Relaxed crystal structures

AsP (Pnma), relaxed in r2SCAN+D4:
{"group": "Pnma", "cell": {"a": 10.896, "b": 3.479, "c": 4.571}, "sites": [["As", "4c", 0.1427, 0.25, 0.1236], ["P", "4c", 0.35, 0.25, 0.9686]]}

HBr (Pnma), relaxed in r2SCAN+D4:
{"group": "Pnma", "cell": {"a": 5.411, "b": 6.268, "c": 5.324}, "sites": [["H", "4c", 0.4418, 0.25, 0.1891], ["Br", "4c", 0.2531, 0.25, -0.0038]]}

HgO (Pnma), relaxed in r2SCAN+D4:
{"group": "Pnma", "cell": {"a": 6.643, "b": 5.552, "c": 3.551}, "sites": [["Hg", "4c", 0.1146, 0.25, 0.248], ["O", "4c", 0.3633, 0.25, 0.5803]]}

SbN (Pnma), relaxed in r2SCAN+D4:
{"group": "Pnma", "cell": {"a": 11.45, "b": 3.271, "c": 4.089}, "sites": [["Sb", "4c", 0.1449, 0.25, 0.2489], ["N", "4c", 0.3107, 0.25, 1.0368]]}

GeS (Pnma), relaxed in r2SCAN+D4:
{"group": "Pnma", "cell": {"a": 8.501, "b": 3.642, "c": 5.626}, "sites": [["Ge", "4c", 0.3586, 0.25, 0.9558], ["S", "4c", 0.3236, 0.25, 0.3805]]}
